Relaxed structures: Hf2FeIn

In Hf2FeIn, every In atom was replaced by Mg, Al, Zn or Cd. Each began in the structure of Hf2FeIn, and the atoms and the lattice relaxed within its symmetry.

Hf2FeIn (P4/mmm), spin-polarized, relaxed in PBEsol (VASP):
{"group": "P4/mmm", "cell": {"a": 3.013, "c": 7.932}, "sites": [["Fe", "1c", 0.5, 0.5, 0], ["Hf", "2g", 0, 0, 0.2009], ["In", "1d", 0.5, 0.5, 0.5]]}

Hf2FeIn (P4/mmm), spin-polarized, relaxed in LDA (GPAW):
{"group": "P4/mmm", "cell": {"a": 2.984, "c": 7.849}, "sites": [["Fe", "1c", 0.5, 0.5, 0], ["Hf", "2g", 0, 0, 0.2018], ["In", "1d", 0.5, 0.5, 0.5]]}

Hf2FeMg (P4/mmm), relaxed in LDA (GPAW):
{"group": "P4/mmm", "cell": {"a": 2.946, "c": 8.3}, "sites": [["Fe", "1c", 0.5, 0.5, 0], ["Hf", "2g", 0, 0, 0.1923], ["Mg", "1d", 0.5, 0.5, 0.5]]}

Hf2FeAl (P4/mmm), spin-polarized, relaxed in LDA (GPAW):
{"group": "P4/mmm", "cell": {"a": 3.135, "c": 6.635}, "sites": [["Al", "1d", 0.5, 0.5, 0.5], ["Fe", "1c", 0.5, 0.5, 0], ["Hf", "2g", 0, 0, 0.2239]]}

Hf2FeCd (P4/mmm), relaxed in LDA (GPAW):
{"group": "P4/mmm", "cell": {"a": 3.017, "c": 7.535}, "sites": [["Cd", "1d", 0.5, 0.5, 0.5], ["Fe", "1c", 0.5, 0.5, 0], ["Hf", "2g", 0, 0, 0.2065]]}

Hf2FeCd (P4/mmm), held on the lattice of Hf2FeIn, relaxed in PBEsol (VASP):
{"group": "P4/mmm", "cell": {"a": 3.013, "c": 7.926}, "sites": [["Cd", "1d", 0.5, 0.5, 0.5], ["Fe", "1c", 0.5, 0.5, 0], ["Hf", "2g", 0, 0, 0.2007]]}

Hf2FeCd (P4/mmm), held on the lattice of Hf2FeIn, relaxed in LDA (GPAW):
{"group": "P4/mmm", "cell": {"a": 2.984, "c": 7.848}, "sites": [["Cd", "1d", 0.5, 0.5, 0.5], ["Fe", "1c", 0.5, 0.5, 0], ["Hf", "2g", 0, 0, 0.2021]]}
